Relaxed structures: P63/mmc Re(10-10) on I4/mmm Bi2O2Se(112)

6 cells of Re(10-10) on 2 of Bi2O2Se(112), with [1-210] along [1-10]; the film is strained by +0.4% and −0.1% in the plane and +0.1% along its normal. The learned potential PET-MAD placed the film on the substrate, for up to three pairs of terminations. DFT then relaxed up to 6 Å on each side of the interface, with the rest of the substrate held and the rest of the film rigid, and the same atoms of each slab alone.

The interface (Bi36O36Re60Se18), relaxed in r2SCAN+rVV10:
150
Lattice="5.4935 0 0 0 13.4016 0 0 0 46.08" pbc="T T F"
Bi 2.745 0.804 6.685
Bi 2.745 7.505 6.685
Se 5.486 2.231 7.046
O 1.435 5.794 7.023
O 4.054 5.794 7.022
Se 5.486 8.931 7.046
O 1.435 12.495 7.023
O 4.054 12.495 7.022
Bi 2.744 4.15 7.657
Bi 2.744 10.851 7.657
Bi 5.492 6.309 8.609
Bi 5.492 13.009 8.609
Se 2.746 1.183 9.41
O 1.396 4.517 9.428
O 4.093 4.517 9.425
Se 2.746 7.884 9.41
O 1.396 11.218 9.428
O 4.093 11.218 9.425
Bi 0.001 2.854 10.112
Bi 0.001 9.555 10.112
Bi 2.747 5.119 11.207
Bi 2.747 11.819 11.207
Se 0 0.055 11.943
O 1.373 3.405 11.943
O 4.12 3.405 11.943
Se 0 6.756 11.943
O 1.373 10.106 11.943
O 4.12 10.106 11.943
Bi 2.747 1.692 12.678
Bi 2.747 8.393 12.678
Bi 0 3.993 13.712
Bi 0 10.693 13.712
O 1.373 2.279 14.448
O 4.12 2.279 14.448
Se 2.747 5.63 14.448
O 1.373 8.98 14.448
O 4.12 8.98 14.448
Se 2.747 12.33 14.448
Bi 0 0.566 15.184
Bi 0 7.267 15.184
Bi 2.747 2.867 16.218
Bi 2.747 9.568 16.218
O 1.373 1.153 16.953
O 4.12 1.153 16.953
Se 0 4.504 16.953
O 1.373 7.854 16.953
O 4.12 7.854 16.953
Se 0 11.204 16.953
Bi 2.747 6.141 17.689
Bi 2.747 12.842 17.689
Bi 0 1.741 18.723
Bi 0 8.441 18.723
O 1.373 0.027 19.459
O 4.12 0.027 19.459
Se 2.747 3.378 19.459
O 1.373 6.728 19.459
O 4.12 6.728 19.459
Se 2.747 10.079 19.459
Bi 0 5.015 20.194
Bi 0 11.716 20.194
Bi 2.747 0.615 21.228
Bi 2.747 7.316 21.228
Se 0 2.252 21.964
O 1.373 5.602 21.964
O 4.12 5.602 21.964
Se 0 8.953 21.964
O 1.373 12.303 21.964
O 4.12 12.303 21.964
Bi 2.747 3.849 22.845
Bi 2.747 10.649 22.838
Bi 0.001 6.34 23.562
Bi 0.001 13.175 23.592
Se 2.746 7.933 24.169
Se 2.747 0.979 24.318
O 1.352 4.529 24.538
O 4.142 4.528 24.538
O 1.392 11.267 24.664
O 4.103 11.266 24.663
Bi 0.001 9.771 25.442
Bi 0.001 3.354 25.965
Bi 2.748 5.531 26.036
Bi 2.748 11.928 26.371
Bi 2.748 2.242 27.232
O 1.355 10.324 27.251
O 4.141 10.325 27.251
O 1.357 4.475 27.364
O 4.141 4.476 27.363
Se 0.002 7.133 27.524
Bi 2.749 8.227 27.462
Se 0.002 13.295 27.657
Re 1.372 5.62 29.167
Re 4.125 5.62 29.167
Re 1.366 1.198 29.346
Re 4.131 1.199 29.346
Re 1.358 10.211 29.266
Re 4.139 10.211 29.267
Re 0.002 7.909 30.037
Re 0.002 3.409 30.077
Re 2.749 3.424 30.106
Re 2.749 7.949 30.139
Re 0.002 12.337 30.074
Re 2.749 12.336 30.124
Re 0.002 5.676 31.54
Re 2.749 5.691 31.543
Re 0.002 10.114 31.612
Re 0.002 1.22 31.666
Re 2.749 1.191 31.663
Re 2.749 10.132 31.657
Re 1.375 3.445 32.413
Re 4.123 3.445 32.413
Re 1.364 7.893 32.43
Re 4.134 7.893 32.43
Re 1.367 12.361 32.424
Re 4.13 12.361 32.424
Re 1.376 1.203 34.022
Re 4.121 1.202 34.022
Re 1.377 5.669 33.981
Re 4.121 5.669 33.981
Re 1.375 10.131 34.008
Re 4.123 10.131 34.008
Re 0.002 3.434 34.807
Re 2.749 3.434 34.807
Re 0.002 7.902 34.807
Re 2.749 7.902 34.807
Re 0.002 12.369 34.807
Re 2.749 12.369 34.807
Re 0.002 1.199 36.413
Re 2.749 1.199 36.413
Re 0.002 5.666 36.413
Re 2.749 5.666 36.413
Re 0.002 10.133 36.413
Re 2.749 10.133 36.413
Re 1.375 3.431 37.223
Re 4.122 3.431 37.223
Re 1.375 7.898 37.223
Re 4.122 7.898 37.223
Re 1.375 12.365 37.223
Re 4.122 12.365 37.223
Re 1.374 1.199 38.803
Re 4.121 1.199 38.803
Re 1.374 5.666 38.803
Re 4.121 5.666 38.803
Re 1.374 10.133 38.803
Re 4.121 10.133 38.803
Re 0.003 3.431 39.443
Re 2.75 3.431 39.443
Re 0.003 7.898 39.443
Re 2.75 7.898 39.443
Re 0.003 12.365 39.443
Re 2.75 12.365 39.443

The strained slab of P63/mmc Re(10-10) alone (Re60), relaxed in r2SCAN+rVV10:
60
Lattice="5.4935 0 0 0 13.4016 0 0 0 24" pbc="T T F"
Re 1.378 1.139 6.976
Re 4.125 1.139 6.976
Re 1.378 5.606 6.976
Re 4.125 5.606 6.976
Re 1.378 10.073 6.976
Re 4.125 10.073 6.976
Re 0.004 3.373 7.625
Re 2.751 3.373 7.625
Re 0.004 7.84 7.625
Re 2.751 7.84 7.625
Re 0.004 12.307 7.625
Re 2.751 12.307 7.625
Re 0.004 1.139 9.223
Re 2.751 1.139 9.223
Re 0.004 5.606 9.223
Re 2.751 5.606 9.223
Re 0.004 10.073 9.223
Re 2.751 10.073 9.223
Re 1.377 3.373 9.988
Re 4.124 3.373 9.988
Re 1.377 7.84 9.988
Re 4.124 7.84 9.988
Re 1.377 12.307 9.988
Re 4.124 12.307 9.988
Re 1.378 1.139 11.608
Re 4.124 1.139 11.608
Re 1.378 5.606 11.608
Re 4.124 5.606 11.608
Re 1.378 10.073 11.608
Re 4.124 10.073 11.608
Re 0.004 3.373 12.386
Re 2.751 3.373 12.386
Re 0.004 7.84 12.386
Re 2.751 7.84 12.386
Re 0.004 12.307 12.386
Re 2.751 12.307 12.386
Re 0.004 1.137 13.992
Re 2.751 1.137 13.992
Re 0.004 5.604 13.992
Re 2.751 5.604 13.992
Re 0.004 10.072 13.992
Re 2.751 10.072 13.992
Re 1.377 3.369 14.802
Re 4.124 3.369 14.802
Re 1.377 7.836 14.802
Re 4.124 7.836 14.802
Re 1.377 12.303 14.802
Re 4.124 12.303 14.802
Re 1.376 1.137 16.382
Re 4.123 1.137 16.382
Re 1.376 5.604 16.382
Re 4.123 5.604 16.382
Re 1.377 10.072 16.382
Re 4.123 10.072 16.382
Re 0.005 3.369 17.022
Re 2.752 3.369 17.022
Re 0.005 7.837 17.022
Re 2.752 7.837 17.022
Re 0.005 12.304 17.022
Re 2.752 12.304 17.022
